Relaxed point defects in GaAl3O6 (R3)

Each is one defect in a periodic cell, named by the atoms that it adds and removes. Nearby atoms may have rearranged, and its site needn't be the most stable one. Unless it was free, the lattice is the bulk crystal's, which may come from another functional.

One Ga vacancy (Al24Ga7O48, charge -3), loosely relaxed in r2SCAN:
79
Lattice="-4.8158 -8.3412 0 -9.6316 0 0 -4.8158 -2.7804 -8.7355" pbc="T T T"
Ga -12.002 -6.937 -8.683
Ga -7.256 -6.927 -8.683
Ga -9.637 -2.822 -8.683
O -15.209 -9.567 -7.91
O -10.443 -9.451 -7.865
O -13.007 -8.39 -7.909
O -8.172 -8.404 -7.9
O -15.126 -7.073 -7.91
O -10.295 -7.019 -7.889
O -12.823 -5.407 -7.902
O -8.039 -5.41 -7.888
O -10.561 -4.259 -7.888
O -5.859 -4.321 -7.865
O -12.595 -2.916 -7.866
O -7.901 -2.878 -7.901
Al -16.886 -9.775 -7.064
Al -11.989 -9.739 -7.063
Al -14.468 -5.515 -7.064
Al -9.632 -5.562 -7.017
Al -9.657 -8.357 -6.606
Al -14.448 -8.342 -6.585
Al -7.199 -4.185 -6.606
Al -12.041 -4.141 -6.607
O -13.536 -9.744 -5.768
O -16.118 -8.429 -5.767
O -8.875 -6.857 -5.75
O -13.688 -6.85 -5.768
O -11.133 -5.568 -5.751
O -8.717 -9.744 -5.742
O -11.311 -8.405 -5.723
O -6.328 -5.593 -5.723
O -13.711 -4.261 -5.741
O -8.887 -4.257 -5.75
O -11.255 -2.684 -5.722
O -6.466 -2.677 -5.741
Al -7.222 -6.968 -4.886
Al -12.054 -6.944 -4.886
Al -9.617 -2.772 -4.886
Al -4.815 -2.781 -4.904
Ga -9.632 -5.563 -4.319
Ga -4.821 -5.576 -4.313
Ga -7.233 -1.378 -4.313
Ga -2.393 -1.39 -4.313
O -8.034 -8.166 -3.576
O -12.685 -5.645 -3.576
O -8.176 -2.876 -3.575
O -12.816 -8.164 -3.547
O -10.59 -7.012 -3.53
O -5.786 -7.018 -3.547
O -7.897 -5.668 -3.531
O -10.408 -4.009 -3.531
O -5.589 -4.001 -3.528
O -3.374 -2.841 -3.526
O -10.293 -1.504 -3.547
O -5.485 -1.504 -3.527
Al -9.629 -8.351 -2.642
Al -12.048 -4.169 -2.642
Al -7.217 -4.166 -2.642
Al -14.447 -8.341 -2.459
Al -7.224 -6.955 -2.221
Al -12.043 -6.949 -2.22
Al -9.629 -2.778 -2.221
Al -4.816 -2.781 -2.166
O -6.387 -8.344 -1.494
O -13.664 -6.977 -1.493
O -8.843 -1.36 -1.493
O -11.125 -8.355 -1.398
O -8.902 -7.024 -1.404
O -11.263 -5.459 -1.405
O -6.464 -5.458 -1.397
O -8.727 -4.198 -1.404
O -3.912 -4.206 -1.381
O -11.304 -2.868 -1.398
O -6.503 -2.848 -1.381
O -4.032 -1.285 -1.381
Al -4.821 -5.745 -0.486
Al -9.631 -5.562 -0.517
Al -7.379 -1.295 -0.487
Al -2.246 -1.303 -0.487

One Ga vacancy (Al24Ga7O48, charge -1, atomic moments summing to 1.7 μB), loosely relaxed in r2SCAN:
79
Lattice="-4.8158 -8.3412 0 -9.6316 0 0 -4.8158 -2.7804 -8.7355" pbc="T T T"
Ga -12.027 -6.942 -8.697
Ga -7.242 -6.945 -8.698
Ga -9.628 -2.797 -8.699
O -15.216 -9.564 -7.907
O -10.456 -9.437 -7.878
O -13.006 -8.395 -7.905
O -8.183 -8.405 -7.899
O -15.122 -7.065 -7.908
O -10.297 -7.056 -7.903
O -12.819 -5.393 -7.901
O -8.009 -5.394 -7.899
O -5.867 -4.346 -7.883
O -10.597 -4.238 -7.905
O -12.563 -2.907 -7.883
O -7.892 -2.886 -7.901
Al -16.856 -9.718 -7.022
Al -12.044 -9.739 -7.025
Al -14.437 -5.564 -7.024
Al -9.632 -5.561 -7.001
Al -14.446 -8.34 -6.574
Al -9.625 -8.34 -6.56
Al -12.042 -4.18 -6.557
Al -7.233 -4.167 -6.562
O -8.719 -9.758 -5.768
O -13.539 -9.747 -5.763
O -16.116 -8.423 -5.761
O -13.683 -6.85 -5.762
O -8.865 -6.843 -5.754
O -11.127 -5.586 -5.756
O -8.908 -4.253 -5.756
O -13.721 -4.248 -5.771
O -6.454 -2.674 -5.768
O -11.302 -8.417 -5.737
O -6.32 -5.579 -5.74
O -11.27 -2.684 -5.74
Al -12.05 -6.956 -4.878
Al -7.215 -6.958 -4.88
Al -9.629 -2.769 -4.879
Al -4.816 -2.781 -4.89
Ga -9.632 -5.562 -4.297
Ga -4.821 -5.579 -4.293
Ga -7.236 -1.379 -4.294
Ga -2.393 -1.387 -4.291
O -8.032 -8.164 -3.575
O -12.687 -5.647 -3.573
O -8.177 -2.874 -3.574
O -12.82 -8.168 -3.54
O -10.592 -7.015 -3.532
O -5.781 -7.019 -3.539
O -7.893 -5.668 -3.534
O -10.411 -4.004 -3.534
O -5.59 -4 -3.539
O -3.375 -2.844 -3.535
O -10.296 -1.5 -3.541
O -5.484 -1.503 -3.536
Al -9.63 -8.35 -2.652
Al -7.217 -4.168 -2.652
Al -12.046 -4.169 -2.65
Al -14.447 -8.343 -2.484
Al -12.035 -6.952 -2.221
Al -7.225 -6.948 -2.22
Al -9.634 -2.784 -2.221
Al -4.816 -2.781 -2.185
O -6.381 -8.341 -1.473
O -13.663 -6.987 -1.471
O -8.85 -1.358 -1.47
O -11.13 -8.359 -1.389
O -8.904 -7.028 -1.401
O -11.266 -5.458 -1.401
O -6.459 -5.459 -1.39
O -8.724 -4.197 -1.401
O -3.91 -4.197 -1.386
O -11.306 -2.864 -1.391
O -6.495 -2.859 -1.387
O -4.043 -1.287 -1.385
Al -4.794 -5.68 -0.531
Al -9.631 -5.56 -0.526
Al -7.334 -1.355 -0.539
Al -2.316 -1.312 -0.537

One Ga vacancy (Al24Ga7O48, charge +1, atomic moments summing to 3.4 μB), loosely relaxed in r2SCAN:
79
Lattice="-4.8158 -8.3412 0 -9.6316 0 0 -4.8158 -2.7804 -8.7355" pbc="T T T"
Ga -7.22 -6.952 -8.696
Ga -12.049 -6.95 -8.694
Ga -9.629 -2.779 -8.701
O -15.221 -9.561 -7.901
O -10.485 -9.407 -7.9
O -13.008 -8.402 -7.898
O -8.192 -8.408 -7.91
O -15.114 -7.064 -7.9
O -10.305 -7.067 -7.903
O -12.817 -5.386 -7.904
O -7.987 -5.386 -7.907
O -5.873 -4.377 -7.895
O -10.609 -4.225 -7.91
O -12.532 -2.899 -7.903
O -7.889 -2.894 -7.904
Al -16.843 -9.689 -6.999
Al -12.081 -9.745 -7.003
Al -14.413 -5.597 -6.999
Al -9.633 -5.56 -6.991
Al -14.448 -8.345 -6.564
Al -9.62 -8.331 -6.533
Al -12.035 -4.188 -6.533
Al -7.245 -4.168 -6.532
O -13.542 -9.751 -5.753
O -8.725 -9.764 -5.791
O -16.119 -8.423 -5.756
O -13.684 -6.853 -5.754
O -8.861 -6.842 -5.761
O -8.91 -4.253 -5.756
O -13.722 -4.247 -5.789
O -6.45 -2.678 -5.789
O -11.305 -8.429 -5.742
O -11.133 -5.588 -5.749
O -6.315 -5.58 -5.741
O -11.278 -2.68 -5.739
Al -12.049 -6.963 -4.885
Al -7.217 -6.959 -4.885
Al -9.636 -2.774 -4.882
Al -4.818 -2.783 -4.895
Ga -9.63 -5.558 -4.289
Ga -4.836 -5.574 -4.297
Ga -7.231 -1.378 -4.289
Ga -2.397 -1.395 -4.29
O -8.02 -8.171 -3.568
O -8.185 -2.86 -3.561
O -12.816 -8.161 -3.532
O -10.589 -7.021 -3.54
O -5.778 -7.021 -3.529
O -12.71 -5.664 -3.541
O -7.888 -5.669 -3.535
O -10.416 -4.001 -3.531
O -5.593 -3.996 -3.545
O -3.38 -2.848 -3.542
O -10.3 -1.501 -3.527
O -5.48 -1.506 -3.545
Al -9.623 -8.355 -2.659
Al -7.217 -4.167 -2.655
Al -14.45 -8.355 -2.561
Al -12.048 -4.163 -2.649
Al -11.982 -6.961 -2.227
Al -7.234 -6.936 -2.222
Al -9.646 -2.795 -2.212
Al -4.815 -2.78 -2.202
O -6.358 -8.34 -1.453
O -13.677 -6.97 -1.478
O -8.822 -1.33 -1.482
O -11.131 -8.368 -1.389
O -8.901 -7.031 -1.401
O -11.268 -5.457 -1.398
O -6.45 -5.461 -1.39
O -8.721 -4.194 -1.395
O -3.905 -4.193 -1.386
O -11.309 -2.852 -1.385
O -6.488 -2.87 -1.39
O -4.05 -1.286 -1.39
Al -7.286 -1.394 -0.551
Al -2.371 -1.325 -0.55
Al -9.629 -5.563 -0.523
Al -4.802 -5.595 -0.525

One Ga vacancy (Al24Ga7O48, charge +3, atomic moments summing to 1.7 μB), loosely relaxed in r2SCAN:
79
Lattice="-4.8158 -8.3412 0 -9.6316 0 0 -4.8158 -2.7804 -8.7355" pbc="T T T"
Ga -14.413 -11.091 -8.692
Ga -16.848 -6.992 -8.696
Ga -12.058 -6.905 -8.691
O -12.85 -5.316 -7.968
O -15.202 -9.549 -7.89
O -10.48 -9.414 -7.878
O -12.994 -8.386 -7.914
O -8.204 -8.431 -7.908
O -15.11 -7.067 -7.911
O -10.311 -7.077 -7.908
O -7.976 -5.405 -7.927
O -5.864 -4.372 -7.939
O -10.576 -4.208 -7.9
O -7.857 -2.891 -7.939
O -12.452 -2.881 -7.806
Al -16.814 -9.655 -6.972
Al -12.089 -9.745 -7.009
Al -14.416 -5.589 -7.018
Al -9.624 -5.568 -7.004
Al -14.432 -8.339 -6.576
Al -7.227 -4.168 -6.552
Al -9.615 -8.34 -6.492
Al -12.029 -4.184 -6.481
O -13.539 -9.754 -5.759
O -8.705 -9.76 -5.762
O -11.303 -8.437 -5.751
O -13.673 -6.842 -5.789
O -11.129 -5.609 -5.771
O -6.3 -5.566 -5.762
O -8.888 -4.268 -5.772
O -13.719 -4.246 -5.774
O -6.448 -2.68 -5.793
O -16.094 -8.421 -5.73
O -8.842 -6.852 -5.747
O -11.258 -2.674 -5.704
Al -12.056 -6.978 -4.911
Al -7.182 -6.937 -4.913
Al -9.603 -2.794 -4.936
Al -4.823 -2.777 -4.892
Ga -9.63 -5.606 -4.32
Ga -4.821 -5.532 -4.326
Ga -12.035 -1.45 -4.296
Ga -7.209 -1.401 -4.321
O -12.825 -8.204 -3.56
O -10.577 -7.06 -3.557
O -5.782 -6.974 -3.553
O -10.467 -4.074 -3.587
O -7.962 -8.204 -3.503
O -12.73 -5.73 -3.522
O -7.894 -5.656 -3.541
O -5.609 -3.99 -3.537
O -3.39 -2.881 -3.533
O -8.225 -2.837 -3.512
O -10.28 -1.548 -3.478
O -5.478 -1.512 -3.549
Al -14.5 -8.328 -2.803
Al -12.101 -4.229 -2.665
Al -7.223 -4.143 -2.659
Al -9.618 -8.387 -2.641
Al -11.944 -6.993 -2.266
Al -9.755 -2.99 -2.338
Al -7.284 -6.849 -2.232
Al -4.838 -2.796 -2.203
O -6.48 -8.393 -1.597
O -11.092 -8.36 -1.396
O -13.613 -7.296 -1.369
O -8.909 -7.019 -1.397
O -11.288 -5.484 -1.402
O -6.435 -5.466 -1.381
O -3.927 -4.254 -1.397
O -8.74 -4.178 -1.409
O -11.309 -2.885 -1.404
O -6.541 -2.823 -1.392
O -4.06 -1.319 -1.388
O -8.89 -0.453 -1.127
Al -9.639 -5.559 -0.518
Al -4.821 -5.581 -0.469
Al -2.432 -1.408 -0.546
Al -7.187 -1.305 -0.465

One Ga vacancy (Al24Ga7O48, charge -2, atomic moments summing to 0.9 μB), loosely relaxed in r2SCAN:
79
Lattice="-4.8158 -8.3412 0 -9.6316 0 0 -4.8158 -2.7804 -8.7355" pbc="T T T"
Ga -12.023 -6.934 -8.696
Ga -7.246 -6.933 -8.688
Ga -9.64 -2.815 -8.691
O -15.211 -9.566 -7.91
O -10.458 -9.433 -7.873
O -13.004 -8.393 -7.909
O -8.181 -8.405 -7.901
O -15.124 -7.069 -7.909
O -10.299 -7.05 -7.9
O -12.827 -5.401 -7.903
O -8.031 -5.412 -7.888
O -10.583 -4.259 -7.898
O -5.864 -4.319 -7.87
O -12.593 -2.908 -7.872
O -7.903 -2.881 -7.9
Al -16.872 -9.754 -7.047
Al -12.033 -9.741 -7.033
Al -9.633 -5.561 -7.008
Al -14.459 -5.531 -7.047
Al -14.452 -8.338 -6.583
Al -9.632 -8.347 -6.572
Al -12.044 -4.155 -6.59
Al -7.215 -4.18 -6.589
O -8.722 -9.751 -5.754
O -13.54 -9.742 -5.765
O -16.122 -8.427 -5.768
O -13.688 -6.849 -5.769
O -8.872 -6.85 -5.75
O -11.132 -5.576 -5.756
O -13.717 -4.254 -5.754
O -8.897 -4.254 -5.754
O -6.463 -2.672 -5.756
O -11.306 -8.41 -5.734
O -6.326 -5.587 -5.73
O -11.262 -2.685 -5.73
Al -7.219 -6.964 -4.882
Al -12.055 -6.947 -4.885
Al -9.624 -2.77 -4.882
Al -4.817 -2.782 -4.896
Ga -9.634 -5.56 -4.308
Ga -4.821 -5.577 -4.306
Ga -7.235 -1.377 -4.299
Ga -2.393 -1.389 -4.304
O -8.034 -8.166 -3.577
O -12.687 -5.643 -3.577
O -8.177 -2.874 -3.577
O -12.819 -8.163 -3.547
O -10.592 -7.013 -3.533
O -5.784 -7.018 -3.545
O -7.896 -5.667 -3.533
O -10.41 -4.005 -3.531
O -5.592 -3.999 -3.534
O -3.375 -2.84 -3.531
O -10.295 -1.5 -3.545
O -5.485 -1.501 -3.531
Al -9.63 -8.348 -2.646
Al -12.048 -4.167 -2.647
Al -7.219 -4.164 -2.648
Al -14.448 -8.341 -2.468
Al -7.225 -6.952 -2.222
Al -12.04 -6.949 -2.221
Al -9.632 -2.779 -2.219
Al -4.818 -2.777 -2.176
O -6.385 -8.337 -1.483
O -13.664 -6.978 -1.486
O -8.846 -1.358 -1.487
O -11.129 -8.357 -1.395
O -8.904 -7.025 -1.404
O -11.267 -5.456 -1.402
O -6.461 -5.457 -1.393
O -8.727 -4.199 -1.404
O -3.912 -4.199 -1.385
O -11.306 -2.864 -1.393
O -6.501 -2.851 -1.383
O -4.036 -1.286 -1.381
Al -4.799 -5.702 -0.523
Al -9.633 -5.563 -0.522
Al -7.366 -1.317 -0.506
Al -2.277 -1.302 -0.509

One Ga vacancy (Al24Ga7O48, atomic moments summing to 2.6 μB), loosely relaxed in r2SCAN:
79
Lattice="-4.8158 -8.3412 0 -9.6316 0 0 -4.8158 -2.7804 -8.7355" pbc="T T T"
Ga -7.226 -6.951 -8.706
Ga -12.037 -6.95 -8.705
Ga -9.632 -2.785 -8.706
O -15.218 -9.56 -7.901
O -10.485 -9.406 -7.901
O -13.007 -8.399 -7.9
O -8.187 -8.399 -7.9
O -15.116 -7.067 -7.901
O -10.298 -7.069 -7.906
O -12.813 -5.393 -7.899
O -7.991 -5.387 -7.906
O -5.881 -4.384 -7.901
O -10.609 -4.227 -7.909
O -12.529 -2.9 -7.9
O -7.896 -2.895 -7.898
Al -16.843 -9.69 -7.004
Al -12.079 -9.744 -7.006
Al -14.417 -5.592 -7.006
Al -9.633 -5.559 -6.997
Al -14.446 -8.342 -6.567
Al -9.616 -8.327 -6.544
Al -12.035 -4.191 -6.541
Al -7.246 -4.165 -6.54
O -8.724 -9.761 -5.791
O -13.54 -9.75 -5.757
O -16.117 -8.421 -5.755
O -13.683 -6.853 -5.755
O -8.86 -6.84 -5.758
O -11.126 -5.59 -5.757
O -8.911 -4.252 -5.758
O -13.723 -4.245 -5.792
O -6.45 -2.674 -5.789
O -11.302 -8.424 -5.743
O -6.315 -5.576 -5.741
O -11.277 -2.681 -5.741
Al -12.048 -6.958 -4.877
Al -7.213 -6.957 -4.875
Al -9.633 -2.771 -4.875
Al -4.816 -2.781 -4.896
Ga -9.63 -5.561 -4.291
Ga -4.824 -5.582 -4.283
Ga -7.237 -1.377 -4.282
Ga -2.385 -1.39 -4.28
O -8.029 -8.17 -3.574
O -12.691 -5.65 -3.571
O -8.177 -2.873 -3.574
O -12.822 -8.167 -3.529
O -10.595 -7.016 -3.536
O -5.779 -7.024 -3.527
O -7.889 -5.673 -3.535
O -10.409 -4.001 -3.536
O -5.59 -3.997 -3.547
O -3.378 -2.844 -3.545
O -10.291 -1.498 -3.53
O -5.48 -1.505 -3.545
Al -9.631 -8.349 -2.656
Al -12.043 -4.166 -2.655
Al -7.218 -4.169 -2.656
Al -14.449 -8.347 -2.479
Al -12.026 -6.953 -2.215
Al -7.226 -6.943 -2.212
Al -9.634 -2.786 -2.214
Al -4.816 -2.781 -2.197
O -6.384 -8.336 -1.451
O -8.854 -1.358 -1.451
O -11.132 -8.366 -1.392
O -13.658 -6.985 -1.448
O -8.905 -7.029 -1.4
O -11.266 -5.454 -1.401
O -6.453 -5.454 -1.393
O -8.721 -4.198 -1.399
O -3.904 -4.187 -1.39
O -11.311 -2.859 -1.392
O -6.489 -2.866 -1.391
O -4.056 -1.287 -1.39
Al -4.783 -5.637 -0.556
Al -7.317 -1.384 -0.563
Al -2.356 -1.317 -0.563
Al -9.631 -5.561 -0.527

One Ga vacancy (Al24Ga7O48, charge +2, atomic moments summing to 4.3 μB), relaxed in r2SCAN:
79
Lattice="-4.8158 -8.3412 0 -9.6316 0 0 -4.8158 -2.7804 -8.7355" pbc="T T T"
Ga -12.051 -6.953 -8.687
Ga -7.22 -6.962 -8.689
Ga -9.623 -2.769 -8.689
O -15.222 -9.558 -7.897
O -10.484 -9.41 -7.901
O -13.006 -8.403 -7.897
O -8.197 -8.413 -7.914
O -15.114 -7.062 -7.898
O -10.306 -7.071 -7.901
O -12.82 -5.376 -7.916
O -7.987 -5.391 -7.901
O -5.866 -4.373 -7.906
O -10.604 -4.218 -7.9
O -12.54 -2.896 -7.903
O -7.876 -2.895 -7.914
Al -16.842 -9.684 -7
Al -12.085 -9.745 -7.001
Al -14.412 -5.596 -6.998
Al -9.631 -5.562 -6.983
Al -14.446 -8.342 -6.562
Al -9.62 -8.331 -6.528
Al -12.036 -4.183 -6.524
Al -7.237 -4.167 -6.527
O -13.539 -9.751 -5.751
O -8.725 -9.762 -5.788
O -16.119 -8.423 -5.752
O -13.681 -6.851 -5.751
O -13.72 -4.246 -5.787
O -6.45 -2.675 -5.785
O -11.306 -8.428 -5.743
O -8.858 -6.848 -5.749
O -11.13 -5.584 -5.749
O -6.308 -5.576 -5.744
O -8.9 -4.247 -5.745
O -11.279 -2.674 -5.741
Al -12.043 -6.96 -4.891
Al -7.209 -6.95 -4.893
Al -9.642 -2.77 -4.892
Al -4.816 -2.782 -4.892
Ga -9.632 -5.562 -4.285
Ga -4.834 -5.56 -4.303
Ga -7.214 -1.373 -4.309
Ga -2.4 -1.408 -4.305
O -12.81 -8.172 -3.531
O -7.995 -8.181 -3.533
O -10.588 -7.024 -3.534
O -5.788 -7.007 -3.536
O -12.715 -5.675 -3.537
O -7.889 -5.656 -3.535
O -10.426 -4.005 -3.536
O -5.596 -3.992 -3.542
O -8.186 -2.829 -3.524
O -3.38 -2.85 -3.541
O -10.303 -1.507 -3.531
O -5.477 -1.502 -3.541
Al -14.451 -8.336 -2.652
Al -9.629 -8.357 -2.648
Al -12.06 -4.172 -2.649
Al -7.211 -4.162 -2.645
Al -11.984 -6.96 -2.223
Al -7.246 -6.895 -2.226
Al -9.678 -2.838 -2.229
Al -4.814 -2.781 -2.203
O -6.365 -8.386 -1.504
O -13.711 -6.984 -1.499
O -8.81 -1.332 -1.511
O -11.138 -8.367 -1.384
O -8.898 -7.032 -1.396
O -11.273 -5.459 -1.395
O -6.448 -5.461 -1.384
O -8.724 -4.192 -1.395
O -3.905 -4.192 -1.385
O -11.311 -2.854 -1.384
O -6.488 -2.866 -1.384
O -4.054 -1.286 -1.382
Al -9.631 -5.563 -0.517
Al -4.797 -5.584 -0.526
Al -7.235 -1.4 -0.522
Al -2.405 -1.368 -0.528
